Relaxed structures: Pm-3m HfRu(110) on Ibam Ba2ZnAs2(010)

6 cells of HfRu(110) on 2 of Ba2ZnAs2(010), with [001] along [001]; the film is strained by +1.6% and +0.8% in the plane and −0.7% along its normal. The learned potential PET-MAD placed the film on the substrate, for up to three pairs of terminations. DFT then relaxed up to 6 Å on each side of the interface, with the rest of the substrate held and the rest of the film rigid, and the same atoms of each slab alone.

The interface (32 As, 32 Ba, 36 Hf, 36 Ru and 16 Zn atoms), relaxed in r2SCAN+rVV10:
152
Lattice="6.543 0 0 0 13.7614 0 0 0 51.2" pbc="T T F"
Ba 3.272 1.462 6.811
Ba 6.541 5.43 6.809
Ba 3.272 8.343 6.811
Ba 6.541 12.31 6.809
As 0 2.061 7.261
As 3.267 4.833 7.26
As 0 8.942 7.261
As 3.267 11.714 7.26
Zn 1.639 3.448 8.706
Zn 4.907 3.45 8.707
Zn 1.639 10.329 8.706
Zn 4.907 10.33 8.707
As 3.272 2.05 10.091
As 0 4.838 10.093
As 3.272 8.931 10.091
As 0 11.719 10.093
Ba 0 1.338 10.549
Ba 0 8.219 10.549
Ba 3.27 5.554 10.55
Ba 3.27 12.435 10.55
Ba 3.272 2.097 13.495
Ba 0 4.784 13.495
Ba 3.272 8.978 13.495
Ba 0 11.664 13.495
As 0 1.385 13.918
As 3.272 5.495 13.918
As 0 8.266 13.918
As 3.272 12.376 13.918
Zn 1.636 0 15.364
Zn 4.907 0 15.364
Zn 1.636 6.881 15.364
Zn 4.907 6.881 15.364
As 3.272 1.385 16.809
As 0 5.495 16.809
As 3.272 8.266 16.809
As 0 12.376 16.809
Ba 0 2.097 17.232
Ba 3.272 4.784 17.232
Ba 0 8.978 17.232
Ba 3.272 11.664 17.232
Ba 3.272 1.343 20.213
Ba 0 5.537 20.213
Ba 3.272 8.224 20.213
Ba 0 12.418 20.213
As 0 2.055 20.636
As 3.272 4.826 20.636
As 0 8.936 20.636
As 3.272 11.706 20.636
Zn 1.636 3.44 22.082
Zn 4.907 3.44 22.082
Zn 1.636 10.321 22.082
Zn 4.907 10.321 22.082
As 3.272 2.055 23.527
As 0 4.826 23.527
As 3.272 8.936 23.527
As 0 11.706 23.527
Ba 0 1.343 23.951
Ba 3.272 5.537 23.951
Ba 0 8.224 23.951
Ba 3.272 12.418 23.951
Ba 3.268 1.989 26.916
Ba 6.54 4.86 26.863
Ba 3.269 8.91 26.863
Ba 6.54 11.78 26.916
As 3.268 5.564 27.226
As 6.54 8.207 27.226
As 6.539 1.346 27.437
As 3.268 12.423 27.439
Zn 1.631 6.887 28.895
Zn 4.904 6.886 28.895
Zn 1.631 0.006 29.058
Zn 4.903 0.005 29.058
Ba 3.267 4.559 30.212
Ba 6.539 9.217 30.211
Ba 6.537 2.388 30.504
Ba 3.267 11.39 30.508
As 3.266 1.239 30.647
As 6.538 12.538 30.649
As 6.538 5.73 30.745
As 3.267 8.046 30.745
Hf 1.627 0.009 32.902
Hf 4.899 0.009 32.903
Ru 3.263 2.437 33.042
Ru 6.534 11.34 33.042
Hf 1.625 4.645 33.086
Hf 4.902 4.645 33.087
Ru 3.264 6.822 33.087
Ru 6.535 6.955 33.087
Hf 1.63 9.132 33.087
Hf 4.897 9.132 33.086
Ru 6.535 2.31 33.217
Ru 3.263 11.468 33.217
Ru 3.263 0.03 35.232
Ru 6.534 13.748 35.232
Hf 1.637 2.277 35.267
Hf 4.889 2.277 35.267
Ru 3.263 4.601 35.305
Ru 6.534 4.619 35.315
Hf 1.627 6.889 35.309
Hf 4.899 6.889 35.309
Ru 3.263 9.159 35.314
Ru 6.534 9.177 35.305
Hf 1.618 11.501 35.266
Hf 4.908 11.501 35.266
Hf 1.627 0.008 37.552
Hf 4.898 0.008 37.553
Ru 3.263 2.295 37.552
Ru 6.534 2.291 37.553
Hf 1.626 4.585 37.569
Hf 4.9 4.585 37.569
Ru 3.263 6.884 37.564
Ru 6.534 6.894 37.564
Hf 1.628 9.194 37.569
Hf 4.897 9.194 37.569
Ru 3.263 11.487 37.553
Ru 6.534 11.483 37.552
Ru 3.263 0.008 39.806
Ru 6.534 0.008 39.806
Hf 1.627 2.302 39.806
Hf 4.899 2.302 39.806
Ru 3.263 4.596 39.806
Ru 6.534 4.596 39.806
Hf 1.627 6.889 39.806
Hf 4.899 6.889 39.806
Ru 3.263 9.183 39.806
Ru 6.534 9.183 39.806
Hf 1.627 11.476 39.806
Hf 4.899 11.476 39.806
Hf 1.631 0.007 42.122
Hf 4.903 0.007 42.122
Ru 3.263 2.3 42.077
Ru 6.535 2.3 42.077
Hf 1.631 4.595 42.122
Hf 4.903 4.595 42.122
Ru 3.263 6.887 42.077
Ru 6.535 6.887 42.077
Hf 1.631 9.182 42.122
Hf 4.903 9.182 42.122
Ru 3.263 11.475 42.077
Ru 6.535 11.475 42.077
Ru 3.269 0.001 44.175
Ru 6.54 0.001 44.175
Ru 3.269 4.588 44.175
Ru 6.54 4.588 44.175
Ru 3.269 9.175 44.175
Ru 6.54 9.175 44.175
Hf 1.633 2.301 44.38
Hf 4.904 2.301 44.38
Hf 1.633 6.889 44.38
Hf 4.904 6.889 44.38
Hf 1.633 11.476 44.38
Hf 4.904 11.476 44.38

The strained slab of Pm-3m HfRu(110) alone (36 Hf and 36 Ru atoms), relaxed in r2SCAN+rVV10:
72
Lattice="6.543 0 0 0 13.7614 0 0 0 25.6" pbc="T T F"
Hf 1.622 0.017 7.156
Hf 4.895 0.017 7.156
Hf 1.623 4.604 7.157
Hf 4.894 4.604 7.156
Hf 1.623 9.191 7.156
Hf 4.894 9.191 7.156
Ru 3.258 2.309 7.328
Ru 6.53 2.308 7.328
Ru 3.258 6.897 7.328
Ru 6.53 6.895 7.328
Ru 3.258 11.482 7.328
Ru 6.53 11.485 7.328
Ru 3.258 0.017 9.43
Ru 6.53 0.017 9.43
Hf 1.623 2.31 9.403
Hf 4.894 2.31 9.403
Ru 3.258 4.604 9.43
Ru 6.53 4.604 9.43
Hf 1.623 6.897 9.403
Hf 4.894 6.897 9.403
Ru 3.258 9.191 9.43
Ru 6.53 9.191 9.43
Hf 1.623 11.485 9.403
Hf 4.894 11.485 9.403
Hf 1.622 0.017 11.681
Hf 4.894 0.017 11.681
Ru 3.258 2.311 11.692
Ru 6.529 2.31 11.692
Hf 1.622 4.604 11.681
Hf 4.894 4.604 11.681
Ru 3.258 6.898 11.692
Ru 6.529 6.898 11.692
Hf 1.622 9.191 11.681
Hf 4.894 9.191 11.681
Ru 3.258 11.485 11.692
Ru 6.529 11.485 11.692
Ru 3.258 0.017 13.93
Ru 6.529 0.017 13.93
Hf 1.622 2.311 13.93
Hf 4.894 2.311 13.93
Ru 3.258 4.604 13.93
Ru 6.529 4.604 13.93
Hf 1.622 6.898 13.93
Hf 4.894 6.898 13.93
Ru 3.258 9.191 13.93
Ru 6.529 9.191 13.93
Hf 1.622 11.485 13.93
Hf 4.894 11.485 13.93
Hf 1.626 0.016 16.245
Hf 4.898 0.016 16.245
Ru 3.258 2.309 16.201
Ru 6.53 2.309 16.201
Hf 1.626 4.603 16.245
Hf 4.898 4.603 16.245
Ru 3.258 6.896 16.201
Ru 6.53 6.896 16.201
Hf 1.626 9.19 16.245
Hf 4.898 9.19 16.245
Ru 3.258 11.483 16.201
Ru 6.53 11.483 16.201
Ru 3.264 0.01 18.298
Ru 6.535 0.01 18.298
Ru 3.264 4.597 18.298
Ru 6.535 4.597 18.298
Ru 3.264 9.184 18.298
Ru 6.535 9.184 18.298
Hf 1.627 2.31 18.503
Hf 4.899 2.31 18.503
Hf 1.627 6.897 18.503
Hf 4.899 6.897 18.503
Hf 1.627 11.484 18.503
Hf 4.899 11.484 18.503
